Relaxed structures from a DFT study of interstitial O in amorphous InGaZnO4 of low density (5.24 g/cm³)

They can include metastable forms and reference structures, such as a clean host or a free molecule. Learned potentials proposed many of the starting structures, and made any amorphous part.

A periodic cell (Ga24In24O97Zn24), relaxed in r2SCAN:
169
Lattice="13.1922 0 0 0 13.1922 0 0 0 13.1922" pbc="T T T"
O 3.643 1.84 0.002
Ga 8.197 0.713 0.335
O 11.469 2.69 0.337
O 9.878 6.846 0.445
O 6.154 8.261 0.377
In 11.575 0.493 0.545
O 12.296 11.721 0.453
O 2.685 12.632 0.483
Zn 12.931 3.951 0.752
O 7.211 5.363 0.926
O 0.484 0.821 0.97
Ga 9.862 3.352 1.06
O 8.377 2.314 1.192
O 12.835 5.909 1.23
Zn 7.172 11.142 1.334
O 1.431 9.8 1.512
In 1.015 11.871 1.519
O 5.36 12.128 1.584
O 3.247 4.619 1.722
Zn 4.375 6.256 1.707
O 8.347 12.644 1.664
In 4.067 0.571 1.914
O 2.671 7.303 2.03
Zn 1.008 2.093 2.317
In 10.79 6.405 2.273
Zn 5.912 8.61 2.278
O 10.196 4.399 2.518
In 1.451 5.667 2.451
O 10.978 0.393 2.589
Zn 7.182 2.647 2.624
Ga 7.431 5.941 2.625
O 4.259 9.571 2.649
O 5.414 2.002 2.821
O 0.422 3.839 2.765
Ga 2.547 8.982 2.782
O 2.76 1.833 2.94
O 7.167 9.955 2.876
Zn 3.992 3.357 3.041
O 5.747 6.74 2.974
O 8.851 7.016 3.134
Ga 9.268 13.061 3.203
O 0.138 11.869 3.383
O 3.131 12.346 3.385
O 7.182 4.34 3.527
In 4.917 11.259 3.636
O 11.89 7.481 3.69
O 8.521 1.506 3.797
Ga 12.304 0.109 3.866
Zn 8.318 8.784 3.945
O 0.401 1.411 4.152
O 6.145 12.811 4.303
O 1.782 9.232 4.45
Zn 10.067 4.14 4.468
O 1.293 6.173 4.47
O 9.169 11.814 4.527
O 4.115 4.4 4.614
In 2.322 0.508 4.731
Zn 5.044 6.051 4.742
Zn 11.47 8.994 4.656
Zn 5.528 1.33 4.825
O 9.377 2.112 4.846
In 0.109 3.372 4.923
O 11.843 4.856 4.911
Zn 0.77 10.823 4.916
Ga 12.725 6.423 4.97
Ga 7.229 4.174 5.339
O 9.725 9.286 5.329
O 4.254 7.683 5.369
O 11.487 13.171 5.436
O 7.267 8.128 5.451
O 5.545 10.467 5.535
In 7.319 11.614 5.525
O 3.784 1.627 5.657
In 2.248 7.617 5.685
O 8.9 4.807 5.784
O 12.292 10.222 5.819
Zn 10.655 11.473 5.824
O 6.74 2.514 5.896
Ga 5.632 8.707 5.993
O 1.491 12.255 6.042
Ga 3.505 3.427 6.059
Zn 8.147 6.556 6.148
O 1.7 3.739 6.198
O 6.342 5.575 6.164
Ga 8.281 1.638 6.358
O 0.031 7.385 6.513
O 12.434 2.721 6.763
O 7.728 13.186 6.845
Ga 9.304 9.073 7.112
In 11.389 1.073 7.176
O 7.997 10.426 7.403
Zn 12.457 9.122 7.518
O 9.515 2.209 7.605
O 4.392 3.893 7.565
O 9.039 7.343 7.663
O 10.453 12.417 7.714
Zn 0.655 3.397 7.843
O 2.531 7.143 7.768
Ga 1.222 12.171 7.824
Zn 6.023 4.876 7.94
O 5.571 8.598 7.876
Ga 0.806 6.655 8.124
O 10.671 9.649 8.247
Zn 8.548 12.279 8.295
O 13.098 0.203 8.482
O 0.353 10.63 8.509
Ga 6.833 9.668 8.685
O 2.746 12.531 8.75
Ga 9.179 3.482 8.899
O 7.731 4.648 8.855
O 0.199 5.13 8.861
In 4.154 7.679 9.131
In 11.672 11.559 9.144
O 1.831 2.78 9.229
O 13.046 7.875 9.153
O 4.979 5.729 9.445
In 3.749 3.829 9.5
In 8.777 6.468 9.546
O 6.058 11.077 9.524
O 10.307 4.854 9.572
O 3.044 9.438 9.615
Zn 2.709 1.032 9.664
In 4.024 11.275 9.737
O 7.976 8.788 9.825
O 4.4 1.885 9.897
Zn 11.874 6.221 9.915
Zn 9.922 9.319 10.136
Ga 13.009 0.964 10.229
In 1.02 9.265 10.173
O 8.569 12.5 10.166
O 9.492 2.347 10.383
O 12.465 2.682 10.412
O 10.436 7.387 10.648
O 11.486 13.165 10.59
O 11.573 10.262 10.732
Ga 9.721 0.571 10.806
In 0.84 4.034 10.787
O 5.346 7.989 10.947
O 2.71 4.839 11.01
Zn 6.858 12.119 11.11
O 1.372 0.667 11.162
In 10.905 3.686 11.336
O 4.568 12.536 11.32
In 5.755 5.702 11.419
O 7.724 6.436 11.446
O 12.475 5.28 11.616
In 5.199 1.6 11.727
O 5.219 3.753 11.88
O 1.403 7.796 11.913
In 7.256 8.922 11.88
O 0.921 10.481 11.886
O 9.235 9.424 12.181
O 6.902 0.619 12.268
Ga 10.42 8.086 12.424
Ga 12.289 10.413 12.398
Ga 4.574 8.057 12.635
O 6.593 10.837 12.605
O 9.803 0.514 12.651
O 9.496 4.274 12.69
Zn 13.109 6.863 12.723
O 3.567 9.558 12.774
Ga 1.877 1.153 12.866
O 1.288 3.191 12.866
In 3.338 4.081 12.886
O 4.306 6.255 12.927
Ga 8.514 5.769 12.983
O 12.058 8.637 13.005
Ga 1.762 9.222 12.998
In 4.461 11.417 13.064

A periodic cell (Ga24In24O97Zn24), relaxed in HSE06:
169
Lattice="13.1922 0 0 0 13.1922 0 0 0 13.1922" pbc="T T T"
O 3.644 1.828 0.009
Ga 8.205 0.723 0.332
O 11.471 2.681 0.367
O 9.898 6.805 0.418
O 6.126 8.277 0.351
O 12.294 11.726 0.43
O 2.673 12.631 0.503
In 11.57 0.494 0.562
Zn 12.936 3.941 0.771
O 7.218 5.372 0.909
O 0.476 0.821 0.971
Ga 9.867 3.353 1.064
O 8.382 2.318 1.192
O 12.855 5.903 1.233
Zn 7.173 11.155 1.327
O 1.434 9.81 1.496
In 0.986 11.869 1.494
O 5.346 12.125 1.576
O 3.241 4.621 1.717
Zn 4.355 6.266 1.687
O 8.354 12.654 1.66
In 4.065 0.559 1.933
O 2.655 7.303 2.042
Zn 1.015 2.08 2.333
In 10.77 6.406 2.262
Zn 5.895 8.614 2.258
O 10.21 4.406 2.516
In 1.451 5.663 2.458
O 10.991 0.354 2.596
Zn 7.18 2.646 2.623
Ga 7.421 5.944 2.605
O 4.25 9.575 2.666
O 5.413 1.994 2.822
O 0.44 3.833 2.783
Ga 2.541 8.986 2.774
O 2.766 1.82 2.945
O 7.16 9.948 2.855
Zn 3.989 3.352 3.041
O 5.739 6.737 2.953
O 8.839 7.025 3.089
Ga 9.271 13.051 3.204
O 0.171 11.879 3.376
O 3.183 12.361 3.426
O 7.18 4.348 3.515
In 4.941 11.253 3.636
O 11.859 7.444 3.702
O 8.567 1.516 3.783
Ga 12.32 0.099 3.873
Zn 8.3 8.773 3.939
O 0.414 1.4 4.168
O 6.158 12.803 4.311
O 1.787 9.225 4.447
Zn 10.094 4.139 4.472
O 1.292 6.188 4.466
O 9.163 11.817 4.538
O 4.113 4.399 4.616
In 2.334 0.496 4.744
Zn 5.055 6.051 4.739
Zn 11.445 8.974 4.652
Zn 5.527 1.323 4.828
O 9.37 2.101 4.834
In 0.13 3.352 4.936
O 11.872 4.827 4.941
Zn 0.776 10.819 4.918
Ga 12.727 6.405 4.972
Ga 7.243 4.174 5.322
O 9.708 9.263 5.336
O 4.255 7.673 5.391
O 7.248 8.101 5.434
O 11.496 13.169 5.436
O 5.571 10.465 5.527
In 7.321 11.63 5.542
O 3.78 1.628 5.658
In 2.253 7.616 5.674
O 8.904 4.82 5.757
O 12.287 10.208 5.797
Zn 10.662 11.473 5.827
O 6.761 2.515 5.879
Ga 5.634 8.709 5.99
Ga 3.508 3.427 6.057
O 1.495 12.251 6.052
O 1.707 3.744 6.2
O 6.344 5.549 6.166
Zn 8.131 6.55 6.175
Ga 8.293 1.642 6.359
O 0.024 7.377 6.51
O 12.459 2.691 6.767
O 7.737 0.004 6.851
Ga 9.298 9.071 7.119
In 11.404 1.061 7.174
O 8 10.428 7.406
Zn 12.455 9.133 7.518
O 9.534 2.208 7.597
O 4.386 3.872 7.574
O 8.991 7.357 7.696
O 10.471 12.417 7.722
Zn 0.658 3.413 7.848
O 2.526 7.168 7.76
Ga 1.225 12.177 7.834
Zn 6.021 4.85 7.944
O 5.577 8.613 7.873
Ga 0.807 6.667 8.114
O 10.669 9.644 8.239
Zn 8.561 12.288 8.298
O 13.106 0.204 8.49
O 0.349 10.639 8.525
Ga 6.828 9.688 8.686
O 7.748 4.632 8.838
O 2.75 12.534 8.754
Ga 9.19 3.47 8.896
O 0.219 5.145 8.864
In 4.169 7.68 9.108
O 1.824 2.779 9.24
O 13.064 7.887 9.154
In 11.679 11.564 9.153
O 4.964 5.722 9.447
In 3.725 3.827 9.489
O 6.046 11.106 9.494
O 10.312 4.849 9.568
In 8.78 6.44 9.552
O 3.065 9.441 9.607
Zn 2.724 1.031 9.688
In 4.028 11.284 9.726
O 4.4 1.914 9.94
Zn 11.88 6.226 9.916
O 7.954 8.834 9.851
Zn 9.894 9.318 10.136
Ga 13.015 0.971 10.232
In 1.061 9.25 10.159
O 8.554 12.538 10.165
O 9.51 2.351 10.38
O 12.476 2.686 10.443
O 10.42 7.386 10.639
O 11.487 13.183 10.57
Ga 9.729 0.576 10.811
In 0.843 4.032 10.801
O 11.477 10.318 10.751
O 5.335 7.986 10.928
O 2.716 4.803 11.023
Zn 6.836 12.145 11.1
O 1.371 0.675 11.172
In 10.91 3.695 11.328
O 4.556 12.529 11.315
In 5.729 5.706 11.42
O 7.711 6.39 11.42
O 12.482 5.283 11.605
In 5.211 1.64 11.755
O 5.232 3.77 11.946
O 1.408 7.808 11.913
In 7.237 8.947 11.886
O 0.887 10.466 11.852
O 9.204 9.391 12.226
O 6.893 0.639 12.281
Ga 10.405 8.074 12.42
Ga 12.263 10.409 12.381
Ga 4.554 8.073 12.604
O 6.581 10.854 12.593
O 9.812 0.519 12.654
O 9.508 4.258 12.684
Zn 13.116 6.865 12.73
O 3.558 9.579 12.761
Ga 1.876 1.153 12.876
O 1.295 3.188 12.877
In 3.337 4.066 12.898
O 4.289 6.277 12.909
Ga 8.515 5.748 12.958
O 12.044 8.635 12.981
Ga 1.755 9.242 12.982
In 4.455 11.432 13.057

A periodic cell (Ga24In24O97Zn24, charge -1, net moment 1 μB), relaxed in r2SCAN:
169
Lattice="13.1922 0 0 0 13.1922 0 0 0 13.1922" pbc="T T T"
O 3.636 1.847 0.003
Ga 8.204 0.71 0.369
O 11.472 2.687 0.363
O 9.927 6.806 0.413
O 6.141 8.292 0.38
O 12.301 11.731 0.435
O 2.683 12.64 0.467
In 11.559 0.492 0.571
Zn 12.926 3.95 0.767
O 7.178 5.414 0.882
O 0.479 0.826 0.98
Ga 9.874 3.343 1.111
O 12.854 5.907 1.22
O 8.449 2.245 1.334
Zn 7.158 11.132 1.333
O 1.424 9.8 1.49
In 1.023 11.877 1.516
O 5.344 12.11 1.587
O 3.262 4.613 1.726
Zn 4.375 6.258 1.699
O 8.364 12.599 1.654
In 4.071 0.571 1.922
O 2.663 7.303 1.996
Zn 1.012 2.098 2.325
In 10.775 6.393 2.285
Zn 5.905 8.599 2.292
In 1.463 5.658 2.447
O 10.939 0.393 2.616
O 10.213 4.4 2.559
Ga 7.417 5.906 2.606
O 4.241 9.553 2.648
O 5.419 1.981 2.829
Zn 7.261 2.481 2.82
O 0.422 3.842 2.78
Ga 2.523 8.971 2.767
O 2.766 1.841 2.948
O 7.151 9.953 2.878
Zn 4.035 3.352 3.042
O 5.74 6.727 2.973
O 8.825 7.021 3.078
Ga 9.214 13.062 3.234
O 0.124 11.861 3.358
O 3.088 12.34 3.355
O 7.15 4.307 3.495
In 4.867 11.242 3.644
O 11.912 7.474 3.663
Ga 12.284 0.098 3.862
Zn 8.313 8.776 3.926
O 8.318 1.277 4.034
O 0.391 1.405 4.143
O 6.066 12.792 4.321
O 1.773 9.247 4.436
Zn 10.16 4.062 4.548
O 1.332 6.209 4.452
O 9.2 11.735 4.509
O 4.102 4.405 4.615
Zn 11.461 8.972 4.641
In 2.317 0.505 4.727
Zn 5.028 6.058 4.746
Zn 5.539 1.333 4.882
In 0.098 3.353 4.94
Zn 0.742 10.841 4.914
O 11.89 4.883 4.955
Ga 12.767 6.439 4.955
O 10.035 2.19 5.164
Ga 7.227 4.219 5.318
O 9.718 9.197 5.321
O 4.246 7.691 5.379
O 7.236 8.124 5.413
O 5.528 10.467 5.538
In 7.32 11.605 5.492
O 11.708 13.003 5.511
O 3.772 1.63 5.671
O 8.896 4.872 5.714
In 2.245 7.654 5.697
O 12.294 10.172 5.812
Zn 10.652 11.442 5.839
O 6.784 2.553 5.87
Ga 8.385 1.618 6.027
Ga 5.627 8.713 6.001
O 1.559 12.22 6.04
Ga 3.494 3.434 6.061
Zn 8.144 6.589 6.129
O 1.693 3.757 6.207
O 6.328 5.595 6.169
O 0.065 7.387 6.509
O 7.756 0.028 6.723
O 12.456 2.707 6.788
In 11.223 1.149 7.007
Ga 9.297 9.087 7.111
O 7.991 10.436 7.374
Zn 12.46 9.122 7.519
O 9.359 2.127 7.648
O 4.379 3.895 7.572
O 9.001 7.362 7.672
O 10.412 12.446 7.684
O 2.539 7.155 7.782
Ga 1.211 12.19 7.814
Zn 0.657 3.391 7.857
Zn 6.018 4.864 7.934
O 5.584 8.611 7.883
Ga 0.815 6.655 8.128
O 10.673 9.662 8.228
Zn 8.508 12.451 8.255
O 13.092 0.187 8.487
O 0.351 10.631 8.493
Ga 6.846 9.707 8.672
O 2.738 12.544 8.753
Ga 9.122 3.442 8.892
O 7.705 4.651 8.872
O 0.194 5.136 8.867
In 4.168 7.688 9.135
O 13.045 7.878 9.145
In 11.663 11.611 9.097
O 1.829 2.792 9.245
In 3.75 3.839 9.515
O 4.976 5.733 9.455
In 8.775 6.455 9.535
O 6.052 11.111 9.502
O 10.281 4.833 9.563
O 3.054 9.449 9.612
Zn 2.694 1.038 9.678
In 4.024 11.293 9.723
O 7.977 8.837 9.833
O 4.389 1.889 9.909
Zn 11.861 6.205 9.9
In 1.023 9.279 10.145
Zn 9.921 9.338 10.121
O 8.532 12.548 10.139
Ga 12.988 0.97 10.206
O 9.457 2.362 10.415
O 12.453 2.689 10.436
O 10.435 7.395 10.621
O 11.462 13.182 10.583
O 11.543 10.313 10.703
Ga 9.706 0.585 10.81
In 0.826 4.034 10.802
O 2.695 4.844 11.02
O 5.354 7.994 10.952
Zn 6.849 12.143 11.105
O 1.35 0.685 11.165
In 10.876 3.688 11.342
O 4.578 12.547 11.316
In 5.768 5.71 11.428
O 7.74 6.439 11.438
O 12.452 5.286 11.612
In 5.197 1.607 11.737
O 5.21 3.762 11.869
O 1.401 7.799 11.892
In 7.257 8.934 11.879
O 0.913 10.488 11.859
O 9.236 9.412 12.203
O 6.898 0.64 12.306
Ga 10.428 8.078 12.405
Ga 12.277 10.436 12.364
Ga 4.569 8.068 12.634
O 6.59 10.851 12.59
O 9.796 0.517 12.657
O 9.461 4.227 12.724
Zn 13.112 6.864 12.715
O 3.556 9.568 12.755
Ga 1.864 1.161 12.868
O 1.285 3.199 12.878
In 3.336 4.084 12.889
O 4.305 6.264 12.92
Ga 8.527 5.762 12.978
O 12.065 8.651 12.965
Ga 1.749 9.228 12.975
In 4.457 11.423 13.055

A periodic cell (Ga24In24O97Zn24, charge -1, net moment 1 μB), relaxed in HSE06:
169
Lattice="13.1922 0 0 0 13.1922 0 0 0 13.1922" pbc="T T T"
O 3.638 1.835 0.013
Ga 8.208 0.72 0.369
O 11.475 2.677 0.387
O 9.946 6.76 0.378
O 6.113 8.312 0.354
O 12.297 11.732 0.417
O 2.668 12.638 0.492
In 11.553 0.49 0.587
Zn 12.93 3.939 0.786
O 7.186 5.424 0.859
O 0.471 0.825 0.983
Ga 9.879 3.344 1.105
O 12.881 5.9 1.218
O 8.453 2.253 1.329
Zn 7.154 11.148 1.335
O 1.425 9.811 1.479
In 0.993 11.876 1.498
O 5.325 12.107 1.584
O 3.256 4.614 1.72
Zn 4.354 6.268 1.68
O 8.365 12.612 1.656
In 4.073 0.561 1.949
O 2.647 7.303 2.009
Zn 1.021 2.085 2.344
In 10.758 6.409 2.263
Zn 5.889 8.602 2.273
O 10.233 4.42 2.534
In 1.464 5.653 2.453
O 10.951 0.356 2.619
Ga 7.409 5.906 2.583
O 4.232 9.555 2.67
O 5.423 1.972 2.836
Zn 7.273 2.47 2.831
O 0.437 3.836 2.795
Ga 2.517 8.976 2.762
O 7.146 9.942 2.859
O 2.773 1.831 2.955
Zn 4.038 3.348 3.043
O 5.733 6.72 2.95
O 8.816 7.028 3.028
Ga 9.219 13.048 3.242
O 0.145 11.873 3.356
O 3.126 12.352 3.398
O 7.169 4.313 3.485
O 11.884 7.45 3.669
In 4.879 11.236 3.652
Ga 12.297 0.097 3.868
Zn 8.294 8.759 3.92
O 8.373 1.283 4.035
O 0.404 1.395 4.162
O 6.07 12.779 4.33
O 1.33 6.225 4.445
O 1.777 9.242 4.436
Zn 10.173 4.118 4.525
O 9.192 11.712 4.512
O 4.105 4.405 4.616
Zn 11.432 8.961 4.638
In 2.33 0.5 4.744
Zn 5.045 6.06 4.743
Zn 5.547 1.327 4.888
Zn 0.747 10.839 4.914
In 0.108 3.337 4.953
O 11.92 4.868 4.985
Ga 12.77 6.434 4.951
O 10.043 2.234 5.133
Ga 7.251 4.221 5.305
O 9.697 9.139 5.336
O 4.245 7.679 5.403
O 7.201 8.092 5.386
O 5.544 10.465 5.536
In 7.319 11.617 5.502
O 11.661 13.034 5.496
O 3.773 1.631 5.673
O 8.904 4.906 5.692
In 2.25 7.652 5.686
O 12.28 10.172 5.791
Zn 10.653 11.45 5.844
O 6.818 2.554 5.853
Ga 8.411 1.612 6.005
Ga 5.623 8.716 6
Ga 3.498 3.435 6.056
O 1.54 12.229 6.052
O 1.7 3.756 6.201
O 6.329 5.564 6.173
Zn 8.117 6.593 6.161
O 0.063 7.389 6.503
O 7.783 0.031 6.716
O 12.479 2.677 6.793
In 11.269 1.123 7.051
Ga 9.288 9.08 7.125
O 7.993 10.436 7.37
Zn 12.457 9.136 7.515
O 9.409 2.116 7.618
O 4.37 3.874 7.581
O 8.927 7.38 7.722
O 10.44 12.434 7.705
O 2.536 7.18 7.777
Ga 1.21 12.195 7.827
Zn 0.665 3.411 7.858
Zn 6.019 4.827 7.936
O 5.586 8.63 7.883
Ga 0.817 6.67 8.117
O 10.671 9.646 8.223
Zn 8.526 12.46 8.255
O 13.094 0.188 8.502
O 0.346 10.639 8.512
Ga 6.836 9.739 8.671
O 7.729 4.612 8.843
O 2.736 12.551 8.757
Ga 9.143 3.412 8.873
O 0.215 5.152 8.864
In 4.185 7.688 9.114
O 13.062 7.889 9.146
In 11.669 11.602 9.122
O 1.825 2.792 9.255
In 3.728 3.839 9.506
O 10.294 4.815 9.548
O 4.967 5.723 9.456
In 8.783 6.397 9.538
O 6.033 11.158 9.46
O 3.074 9.453 9.606
Zn 2.71 1.04 9.702
In 4.022 11.304 9.714
Zn 11.87 6.208 9.898
O 7.947 8.919 9.871
O 4.39 1.92 9.953
In 1.063 9.261 10.136
Zn 9.887 9.33 10.119
O 8.519 12.582 10.138
Ga 12.996 0.971 10.221
O 9.484 2.353 10.399
O 12.465 2.687 10.462
O 10.415 7.386 10.607
O 11.468 13.189 10.578
O 11.452 10.35 10.729
Ga 9.715 0.581 10.82
In 0.831 4.028 10.813
O 5.342 7.99 10.934
O 2.7 4.811 11.034
Zn 6.825 12.17 11.092
O 1.354 0.69 11.177
In 10.883 3.69 11.326
O 4.56 12.542 11.312
In 5.742 5.717 11.432
O 7.729 6.383 11.402
O 12.46 5.285 11.597
In 5.21 1.648 11.767
O 0.877 10.472 11.829
O 5.223 3.779 11.936
O 1.409 7.812 11.894
In 7.239 8.972 11.891
O 6.892 0.661 12.315
O 9.209 9.375 12.256
Ga 10.414 8.061 12.395
Ga 12.251 10.425 12.355
Ga 4.549 8.085 12.604
O 6.575 10.876 12.582
O 9.802 0.519 12.663
O 9.473 4.206 12.706
Zn 13.123 6.862 12.718
O 3.547 9.591 12.746
Ga 1.867 1.157 12.882
O 1.292 3.193 12.887
In 3.333 4.067 12.901
Ga 8.529 5.736 12.946
O 4.288 6.288 12.904
O 12.05 8.641 12.944
Ga 1.742 9.25 12.962
In 4.447 11.441 13.051

A periodic cell (Ga24In24O97Zn24, charge -1, net moment 1 μB), relaxed in r2SCAN:
169
Lattice="13.1922 0 0 0 13.1922 0 0 0 13.1922" pbc="T T T"
In 4.449 11.309 0.002
O 6.308 0.961 0.15
In 11.54 0.433 0.348
O 11.507 2.659 0.26
O 9.904 6.715 0.323
O 6.066 8.294 0.402
O 12.254 11.668 0.542
O 2.654 12.364 0.503
Ga 8.072 0.791 0.624
Zn 12.927 3.929 0.788
O 0.553 0.77 0.899
O 7.197 5.388 0.921
Ga 9.961 3.329 1.07
O 12.882 5.917 1.233
O 8.577 2.294 1.533
O 1.372 9.709 1.533
Zn 7.163 11.195 1.522
In 4.663 0.849 1.63
O 3.368 4.524 1.711
Zn 4.495 6.161 1.685
In 0.989 11.8 1.687
O 5.249 12.035 1.774
O 2.767 7.253 1.958
O 8.235 12.728 1.952
In 10.917 6.514 2.134
Zn 1.243 2.022 2.209
Zn 5.9 8.617 2.343
O 10.37 4.483 2.435
In 1.558 5.609 2.369
O 10.945 0.478 2.473
Ga 7.505 5.93 2.614
O 0.588 3.755 2.714
O 4.226 9.55 2.661
O 3.008 1.552 2.806
Ga 2.525 8.898 2.772
O 7.272 9.848 2.873
O 5.61 2.123 2.993
O 5.813 6.706 2.978
Zn 7.477 2.523 3.055
Zn 4.007 3.28 3.083
O 8.97 6.955 3.116
O 13.049 11.776 3.41
Ga 9.339 13.186 3.395
O 7.391 4.375 3.609
O 11.947 7.564 3.625
In 4.581 11.287 3.738
O 2.587 11.914 3.652
Ga 12.262 0.187 3.757
Zn 8.423 8.729 3.947
O 0.466 1.396 4.039
O 8.671 1.483 4.313
Zn 10.066 4.619 4.331
O 1.363 6.196 4.358
O 1.759 9.19 4.439
O 5.848 12.809 4.435
O 4.091 4.395 4.603
O 9.15 11.743 4.567
In 2.302 0.468 4.723
Zn 5.083 6.012 4.717
Zn 11.573 9.054 4.667
In 0.124 3.367 4.847
O 11.917 4.915 4.839
Zn 5.452 1.396 4.947
Ga 12.809 6.478 4.86
Zn 0.898 10.916 4.871
O 11.236 0.226 5.231
O 9.793 9.087 5.344
Ga 7.31 4.178 5.421
O 4.262 7.622 5.354
O 7.248 8.095 5.389
In 7.229 11.572 5.433
O 5.476 10.408 5.487
O 3.66 1.681 5.662
In 2.26 7.598 5.675
O 8.996 4.826 5.829
O 12.32 10.308 5.84
Zn 10.746 11.566 5.76
O 6.746 2.539 5.957
Ga 5.626 8.664 5.974
Ga 8.256 1.468 6.131
Ga 3.425 3.493 6.065
O 1.263 12.409 6.141
O 1.646 3.885 6.173
O 6.368 5.572 6.164
Zn 8.143 6.582 6.162
O 0.074 7.403 6.425
O 12.501 2.697 6.694
O 7.644 13.103 6.833
In 11.391 1.101 7.124
Ga 9.295 9.077 7.109
O 9.485 2.191 7.345
O 7.933 10.381 7.352
O 4.374 3.882 7.545
Zn 12.376 9.312 7.581
O 10.566 12.417 7.59
O 8.934 7.369 7.711
Zn 0.626 3.467 7.832
O 2.514 7.147 7.765
Zn 6.006 4.847 7.92
O 5.53 8.594 7.861
Ga 1.041 12.237 7.927
Ga 0.758 6.72 8.064
Zn 8.637 12.215 8.157
O 10.567 9.704 8.293
O 0.189 10.736 8.645
O 12.918 0.258 8.666
Ga 9.181 3.406 8.734
Ga 6.786 9.672 8.67
O 7.728 4.566 8.773
O 0.158 5.198 8.827
O 2.64 12.544 8.771
In 4.106 7.686 9.13
O 12.983 7.945 9.07
O 1.822 2.843 9.2
O 4.998 5.749 9.384
In 11.421 11.732 9.387
In 3.757 3.817 9.489
O 10.277 4.8 9.481
In 8.746 6.386 9.524
O 5.953 11.069 9.5
Zn 2.646 1.087 9.611
O 2.958 9.439 9.613
O 4.385 1.839 9.839
Zn 11.822 6.244 9.835
In 3.897 11.282 9.781
O 7.876 8.859 9.892
O 9.217 12.176 9.964
Zn 9.812 9.379 10.15
O 9.585 2.255 10.188
In 0.911 9.31 10.178
Ga 12.957 1.024 10.404
O 12.503 2.771 10.386
O 10.373 7.394 10.562
In 0.835 4.159 10.793
O 11.518 10.246 10.804
Ga 9.471 0.553 10.904
O 2.745 4.916 10.928
O 7.285 0.617 11.037
O 5.287 7.963 10.965
O 11.52 0.108 11.111
Zn 6.619 12.012 11.086
O 1.408 0.691 11.155
In 10.873 3.669 11.265
In 5.716 5.7 11.361
O 7.709 6.344 11.408
O 4.545 12.445 11.411
O 12.372 5.355 11.545
In 5.313 1.586 11.612
O 5.18 3.733 11.77
O 1.349 7.804 11.882
In 7.203 8.934 11.941
O 0.857 10.479 11.918
O 9.187 9.366 12.232
Ga 10.386 8.027 12.347
Ga 12.235 10.379 12.475
O 9.403 4.096 12.646
O 9.523 0.519 12.744
Zn 13.086 6.833 12.691
Ga 4.503 7.997 12.653
O 6.597 10.898 12.694
In 3.314 4.056 12.825
O 3.518 9.508 12.766
Ga 2.021 0.725 12.867
O 1.259 3.548 12.856
Ga 8.5 5.65 12.938
O 4.318 6.187 12.918
O 11.992 8.578 13.032
Ga 1.71 9.215 12.996
O 3.593 1.757 13.082
